Relaxed crystal structures

ZnGeO3 (R-3c), relaxed in HSE06:
{"group": "R-3c", "cell": {"a": 5.029, "c": 12.911}, "sites": [["Zn", "6a", 0, 0, 0.25], ["Ge", "6b", 0, 0, 0], ["O", "18e", 0.3846, 0, 0.25]]}

ZnSiO3 (R-3c), relaxed in HSE06:
{"group": "R-3c", "cell": {"a": 4.845, "c": 12.284}, "sites": [["Zn", "6a", 0, 0, 0.25], ["Si", "6b", 0, 0, 0], ["O", "18e", 0.4018, 0, 0.25]]}

MgGeO3 (R-3c), relaxed in HSE06:
{"group": "R-3c", "cell": {"a": 5.06, "c": 12.695}, "sites": [["Mg", "6a", 0, 0, 0.25], ["Ge", "6b", 0, 0, 0], ["O", "18e", 0.389, 0, 0.25]]}

GaAlO3 (R-3c), relaxed in HSE06:
{"group": "R-3c", "cell": {"a": 4.989, "c": 13.51}, "sites": [["Al", "6a", 0, 0, 0.25], ["Ga", "6b", 0, 0, 0], ["O", "18e", 0.3475, 0, 0.25]]}

CaGeO3 (R-3c), relaxed in HSE06:
{"group": "R-3c", "cell": {"a": 5.29, "c": 12.792}, "sites": [["Ca", "6a", 0, 0, 0.25], ["Ge", "6b", 0, 0, 0], ["O", "18e", 0.4393, 0, 0.25]]}

CdSiO3 (R-3c), relaxed in HSE06:
{"group": "R-3c", "cell": {"a": 5.049, "c": 12.403}, "sites": [["Cd", "6a", 0, 0, 0.25], ["Si", "6b", 0, 0, 0], ["O", "18e", 0.4373, 0, 0.25]]}
